Relaxed surfaces of Hf6CN (P-31c)

Miller indices refer to the conventional cell with roughly a = 5.6 Å, c = 10.5 Å. A slab's termination, or an adsorbate's site, needn't be the most stable one. Unless it was free, the lattice is the bulk crystal's, which may come from another functional.

A (2-1-12) slab (10 C, 60 Hf and 10 N atoms), relaxed in r2SCAN:
80
Lattice="9.7094 0 0 0 11.8459 0 0 0 27.3458" pbc="T T F"
Hf 9.53 0.28 8.627
C 3.308 1.969 8.576
N 9.707 4.677 8.61
Hf 1.54 6.201 8.627
Hf 4.884 6.267 8.627
N 4.82 10.483 8.598
Hf 3.099 11.782 8.578
Hf 8.099 6.157 8.673
Hf 6.315 0.295 8.772
Hf 8.19 3.008 9.031
Hf 1.518 3.08 8.987
Hf 4.968 3.15 9.012
Hf 6.392 8.965 9.009
Hf 3.332 8.847 9.077
Hf 0.07 8.921 9.064
C 8.041 0.967 10.002
C 6.491 6.92 9.964
Hf 0.059 4.858 10.998
Hf 3.241 4.887 10.999
Hf 6.437 4.885 10.984
Hf 1.604 10.735 11.038
Hf 4.763 10.733 11.003
Hf 8.11 10.744 10.952
N 4.834 3.28 11.176
N 0.001 9.164 11.217
Hf 3.323 1.612 11.279
Hf 6.482 1.735 11.414
Hf 9.66 1.664 11.44
Hf 1.552 7.573 11.438
Hf 8.08 7.639 11.374
Hf 4.927 7.593 11.457
C 3.237 11.504 12.448
C 1.626 5.554 12.455
Hf 1.567 3.519 13.428
Hf 4.909 3.515 13.41
Hf 3.292 9.455 13.444
Hf 9.644 9.475 13.418
Hf 6.464 9.43 13.537
Hf 8.077 3.48 13.554
N 0 1.944 13.673
N 4.855 7.867 13.673
Hf 1.633 0.407 13.792
Hf 3.245 6.304 13.809
Hf 4.8 0.373 13.936
Hf 8.143 0.368 13.918
Hf 0.066 6.258 13.928
Hf 6.418 6.278 13.902
C 6.472 4.229 14.897
C 8.084 10.179 14.89
Hf 0.049 2.223 15.906
Hf 3.227 2.153 15.932
Hf 4.782 8.14 15.889
Hf 8.157 8.16 15.908
Hf 1.63 8.095 15.971
Hf 6.386 2.276 16.067
N -0.001 6.57 16.128
N 4.876 0.607 16.169
Hf 4.946 5 16.343
Hf 8.106 4.999 16.308
Hf 6.469 10.846 16.347
Hf 9.651 10.876 16.348
Hf 1.6 4.989 16.394
Hf 3.273 10.849 16.362
C 1.669 2.921 17.344
C 3.219 8.814 17.382
Hf 4.741 0.738 18.334
Hf 1.52 0.88 18.315
Hf 3.318 6.768 18.337
Hf 9.64 6.813 18.282
Hf 6.378 6.886 18.268
Hf 8.191 0.808 18.359
Hf 3.394 3.592 18.574
Hf 0.18 3.607 18.718
N 4.889 5.251 18.748
Hf 4.825 9.466 18.719
Hf 8.169 9.532 18.719
Hf 1.611 9.576 18.673
N 0.002 11.057 18.736
C 6.401 1.918 18.77
Hf 6.61 3.951 18.767

A (2-1-12) slab (10 C, 60 Hf and 10 N atoms), relaxed in r2SCAN with the first 32 atoms held:
80
Lattice="9.7094 0 0 0 11.8459 0 0 0 26.3546" pbc="T T F"
C 6.473 4.242 11.447
C 8.091 10.165 11.447
Hf 0.058 2.217 12.438
Hf 6.412 2.215 12.443
Hf 4.797 8.14 12.438
Hf 8.152 8.137 12.443
Hf 3.24 2.167 12.532
Hf 1.615 8.09 12.532
N 4.855 0.617 12.682
N 0 6.54 12.682
Hf 8.094 4.991 12.832
Hf 6.47 10.913 12.832
Hf 1.557 4.943 12.92
Hf 4.913 4.94 12.925
Hf 3.298 10.866 12.92
Hf 9.652 10.863 12.925
C 1.618 2.916 13.916
C 3.236 8.839 13.916
Hf 1.557 0.888 14.913
Hf 4.913 0.891 14.908
Hf 3.298 6.811 14.913
Hf 9.652 6.814 14.908
Hf 8.094 0.841 15.001
Hf 6.47 6.764 15.001
N 4.855 5.214 15.151
N 0 11.137 15.151
Hf 3.24 3.664 15.301
Hf 1.615 9.587 15.301
Hf 0.058 3.614 15.394
Hf 6.412 3.617 15.389
Hf 4.797 9.537 15.394
Hf 8.152 9.54 15.389
N 4.888 3.318 7.626
Hf 0.018 4.915 7.644
Hf 6.418 4.858 7.628
N 9.676 9.241 7.626
Hf 4.837 10.838 7.644
Hf 8.146 10.781 7.628
Hf 3.272 4.839 7.686
Hf 1.583 10.762 7.686
Hf 3.349 1.687 8.029
Hf 6.392 1.711 8.042
Hf 1.506 7.61 8.029
Hf 8.172 7.634 8.042
Hf 9.681 1.669 8.066
Hf 4.883 7.592 8.066
C 1.623 5.575 8.97
C 3.231 11.498 8.97
Hf 1.563 3.518 9.95
Hf 3.292 9.441 9.95
Hf 4.929 3.53 9.997
Hf 8.087 3.509 10.018
Hf 6.477 9.432 10.018
Hf 9.635 9.453 9.997
N 9.703 1.922 10.221
N 4.861 7.845 10.221
Hf 8.153 0.335 10.419
Hf 1.643 0.392 10.382
Hf 3.212 6.315 10.382
Hf 6.411 6.258 10.419
Hf 4.808 0.341 10.453
Hf 0.047 6.264 10.453
C 6.501 1.575 16.378
C 8.064 7.498 16.378
Hf 4.884 5.352 17.35
Hf 8.162 5.447 17.349
Hf 1.491 5.479 17.321
Hf 9.68 11.275 17.35
Hf 3.363 11.402 17.321
Hf 6.402 11.37 17.349
Hf 4.971 2.228 17.718
Hf 8.164 2.277 17.653
Hf 6.401 8.2 17.653
Hf 9.593 8.151 17.718
Hf 1.696 2.563 17.772
N 9.679 3.865 17.796
Hf 3.159 8.486 17.772
N 4.885 9.788 17.796
C 1.598 0.546 17.966
C 3.257 6.469 17.966

A (11-22) slab (10 C, 60 Hf and 10 N atoms), relaxed in r2SCAN:
80
Lattice="9.7094 0 0 0 11.8459 0 0 0 27.3458" pbc="T T F"
N 9.695 4.797 8.422
C 1.662 8.235 8.535
Hf 8.108 0.557 8.649
Hf 4.834 0.708 8.6
C 3.262 2.225 8.577
Hf 9.673 6.797 8.56
Hf 1.619 0.733 8.677
Hf 6.381 6.555 8.685
Hf 3.242 6.691 8.707
Hf 1.719 3.833 8.98
Hf 8.04 3.759 8.973
Hf 4.737 3.915 8.989
Hf 3.175 9.788 9.014
Hf 6.479 9.77 9.036
Hf 0.126 9.863 9.006
N 4.841 5.908 10.005
N 0.003 11.83 9.994
Hf 3.327 2.007 10.978
Hf 6.466 2.03 11.045
Hf 9.655 1.969 10.993
Hf 1.528 7.946 10.975
Hf 4.91 7.932 10.997
Hf 8.082 7.951 11.025
C 8.118 3.623 11.162
C 6.479 9.555 11.217
Hf 3.281 5.241 11.437
Hf 6.47 5.176 11.353
Hf 9.645 5.28 11.357
Hf 8.097 11.106 11.371
Hf 1.58 11.169 11.437
Hf 4.929 11.19 11.413
N 9.7 7.234 12.438
N 4.857 1.338 12.454
Hf 8.159 3.366 13.438
Hf 0.059 9.236 13.449
Hf 4.805 3.336 13.453
Hf 1.601 3.394 13.54
Hf 3.245 9.303 13.526
Hf 6.423 9.257 13.453
C 3.233 4.951 13.673
C 1.61 10.874 13.673
Hf 3.245 0.599 13.82
Hf 1.601 6.508 13.806
Hf 6.423 0.645 13.893
Hf 0.059 0.666 13.897
Hf 8.159 6.536 13.908
Hf 4.805 6.567 13.893
N 9.7 2.668 14.908
N 4.857 8.564 14.892
Hf 3.281 4.661 15.909
Hf 1.58 10.579 15.909
Hf 4.929 10.558 15.933
Hf 9.645 4.622 15.989
Hf 6.47 4.726 15.993
Hf 8.097 10.642 15.975
C 6.479 0.347 16.129
C 8.118 6.279 16.184
Hf 4.91 1.97 16.349
Hf 8.082 1.951 16.321
Hf 6.466 7.872 16.301
Hf 1.528 1.956 16.371
Hf 3.327 7.895 16.368
Hf 9.655 7.933 16.353
N 4.841 3.994 17.34
N 0.003 9.918 17.352
Hf 0.126 0.039 18.34
Hf 3.175 0.114 18.332
Hf 6.479 0.132 18.31
Hf 4.737 5.987 18.356
Hf 1.719 6.069 18.366
Hf 8.04 6.143 18.373
Hf 3.242 3.211 18.639
Hf 6.381 3.347 18.661
Hf 1.619 9.169 18.669
Hf 4.834 9.194 18.746
Hf 8.108 9.346 18.697
C 1.662 1.667 18.811
Hf 9.673 3.105 18.786
C 3.262 7.677 18.769
N 9.695 5.105 18.923

A (0001) slab (4 C, 24 Hf and 4 N atoms), relaxed in r2SCAN:
32
Lattice="5.6057 0 0 0 9.7094 0 0 0 25.4355" pbc="T T F"
N 5.574 9.703 7.886
Hf 4.639 1.589 8.725
Hf 4.728 8.061 8.726
Hf 1.787 0.016 8.806
Hf 4.762 4.919 8.811
Hf 1.876 3.216 8.888
Hf 1.827 6.444 8.905
C 2.823 1.619 10.078
C 5.581 6.466 10.131
Hf 3.784 0.061 11.401
Hf 0.947 1.575 11.399
Hf 3.672 3.245 11.425
Hf 0.965 4.891 11.433
Hf 3.76 6.412 11.434
Hf 0.875 8.098 11.399
N 0.018 0.007 12.709
N 2.785 4.847 12.727
Hf 4.737 1.61 14.011
Hf 1.856 3.28 14.037
Hf 4.625 4.794 14.034
Hf 1.928 6.466 14.037
Hf 4.649 8.152 14.001
Hf 1.838 9.673 14.002
C 2.827 8.098 15.305
C 5.585 3.236 15.357
Hf 0.927 1.639 16.547
Hf 0.976 8.12 16.53
Hf 1.016 4.838 16.63
Hf 3.647 9.645 16.625
Hf 3.769 3.265 16.711
Hf 3.681 6.503 16.71
N 2.834 4.861 17.549

A (10-11) slab (12 C, 72 Hf and 12 N atoms), relaxed in r2SCAN with the first 34 atoms held:
96
Lattice="5.6057 0 0 0 23.019 0 0 0 28.2051" pbc="T T F"
Hf 3.774 4.217 11.902
Hf 0.971 15.727 11.902
Hf 4.74 1.128 12.309
Hf 1.937 12.637 12.309
N 0 5.366 12.5
N 2.803 16.876 12.5
Hf 0.866 9.605 12.691
Hf 3.669 21.114 12.691
Hf 1.831 6.515 13.098
Hf 4.634 18.025 13.098
Hf 0.866 3.512 13.418
Hf 3.669 15.021 13.418
Hf 1.837 0.418 13.835
Hf 4.64 11.927 13.835
Hf 3.774 8.899 14.207
Hf 0.971 20.409 14.207
C 0 1.636 14.334
C 2.803 13.145 14.334
Hf 4.64 5.883 14.458
Hf 1.837 17.392 14.458
N 0 10.097 14.701
N 2.803 21.607 14.701
Hf 3.769 2.802 14.944
Hf 0.966 14.311 14.944
C 2.803 7.049 15.068
C 0 18.559 15.068
Hf 1.831 11.295 15.194
Hf 4.634 22.805 15.194
Hf 0.966 8.267 15.567
Hf 3.769 19.776 15.567
Hf 1.937 5.173 15.983
Hf 4.74 16.683 15.983
Hf 0.971 2.17 16.303
Hf 3.774 13.679 16.303
Hf 1.171 6.492 7.699
Hf 1.763 3.382 8.075
Hf 4.529 14.782 8.105
N 2.903 7.289 8.231
Hf 1.013 0.307 8.448
Hf 3.795 11.752 8.465
Hf 4.524 8.577 8.746
Hf 1.954 20.34 8.731
Hf 3.796 5.53 9.038
Hf 1.219 16.863 8.996
N 0.729 18.823 9.119
Hf 4.651 2.488 9.465
Hf 1.867 13.943 9.455
Hf 0.912 10.939 9.837
C 2.814 3.715 9.894
C 0.004 15.205 9.859
Hf 3.769 22.479 9.85
Hf 4.617 19.408 10.075
Hf 1.824 7.959 10.154
N 5.604 0.671 10.269
N 2.788 12.128 10.288
Hf 0.955 4.899 10.541
C 5.59 9.099 10.629
Hf 3.756 16.335 10.594
C 2.759 20.625 10.675
Hf 1.854 1.884 10.809
Hf 4.659 13.353 10.829
Hf 3.749 10.319 11.177
Hf 0.957 21.906 11.201
Hf 1.89 18.673 11.478
Hf 4.746 7.214 11.59
Hf 4.688 10.565 16.721
Hf 1.897 22.091 16.697
N 2.82 3.315 16.873
N 0.008 14.841 16.876
Hf 3.686 7.562 17.078
Hf 0.829 19.082 17.067
Hf 4.641 4.429 17.467
Hf 1.844 15.938 17.47
Hf 3.634 1.44 17.846
Hf 0.845 12.979 17.823
Hf 1.786 9.781 18.255
Hf 4.632 21.363 18.258
Hf 0.893 6.837 18.639
Hf 3.688 18.398 18.614
Hf 1.896 3.848 18.844
C 5.555 11.061 18.799
Hf 4.69 15.373 18.845
C 2.812 22.552 18.861
Hf 1.042 0.743 19.15
N 2.727 7.93 19.163
Hf 3.708 12.342 19.215
N 5.519 19.489 19.181
Hf 4.404 9.288 19.541
C 2.838 16.51 19.55
Hf 1.694 20.741 19.484
C 0.031 4.946 19.566
Hf 3.793 6.159 19.813
Hf 0.994 17.699 19.82
Hf 4.623 3.231 20.244
Hf 1.86 14.701 20.254
Hf 1.045 11.552 20.516

A (11-23) slab (10 C, 60 Hf and 10 N atoms), relaxed in r2SCAN with the first 32 atoms held:
80
Lattice="9.7094 0 0 -4.8547 13.4017 0 0 0 25.5178" pbc="T T F"
N 0 0 10.774
Hf 3.298 5.42 11.247
Hf 6.47 5.357 11.169
C 8.091 3.79 11.319
Hf -0.058 5.423 11.251
Hf -0.058 2.157 11.388
Hf 3.298 2.16 11.392
Hf 6.47 2.223 11.47
N 0 7.58 11.865
Hf 3.24 12.937 12.26
Hf -3.298 13 12.338
Hf 0.058 13.003 12.342
C 1.618 11.37 12.411
Hf -3.298 9.741 12.484
Hf 0.058 9.737 12.479
Hf 3.24 9.803 12.561
N 4.855 1.759 12.956
Hf 1.615 7.115 13.351
Hf -1.557 7.178 13.429
Hf 4.797 7.182 13.434
C 3.236 5.549 13.502
Hf 4.797 3.915 13.57
Hf 8.152 3.919 13.575
Hf 1.615 3.982 13.653
N 4.855 9.339 14.048
Hf 3.24 1.294 14.442
Hf 0.058 1.36 14.525
Hf 6.412 1.357 14.52
C -3.236 13.129 14.593
Hf 1.557 11.499 14.666
Hf 4.913 11.496 14.662
Hf -1.615 11.562 14.744
C 1.621 7.905 7.824
Hf 3.191 9.347 8.116
Hf 0.126 9.671 8.112
Hf -0.082 6.485 8.152
Hf -3.188 9.478 8.173
Hf 6.328 6.278 8.265
Hf 3.21 6.358 8.303
N -0.026 4.489 8.377
N 0.03 11.706 8.832
C 3.249 1.927 8.942
Hf 1.691 3.579 9.081
Hf 8.036 3.565 9.109
Hf 4.723 3.674 9.084
Hf 4.844 0.389 9.172
Hf 1.617 0.487 9.348
Hf 8.164 0.37 9.355
N 4.823 5.84 9.709
Hf -1.643 11.247 10.109
Hf 1.665 11.224 10.165
Hf 4.918 11.246 10.162
Hf -1.613 8.027 10.34
Hf 1.507 8.008 10.3
Hf 4.878 8.013 10.323
C -3.219 9.627 10.273
N 0.003 3.523 15.163
C -1.628 7.306 15.647
Hf -0.036 8.936 15.609
Hf 3.327 8.933 15.591
Hf 6.443 8.898 15.585
Hf -0.052 5.675 15.761
Hf 3.211 5.688 15.756
Hf 6.509 5.681 15.813
N 0.001 11.097 16.222
Hf 1.578 3.107 16.538
Hf 8.105 3.006 16.576
Hf 4.919 3.165 16.754
Hf -3.261 13.262 16.783
Hf 0.103 13.26 16.817
Hf 3.151 13.295 16.807
C 6.479 1.551 16.953
N 4.854 5.25 17.104
Hf 1.627 10.611 17.647
Hf -1.624 7.49 17.736
Hf 4.825 10.609 17.695
Hf -1.57 10.716 17.665
Hf 4.737 7.312 17.794
Hf 1.717 7.575 17.789
C 3.265 9.065 18.013
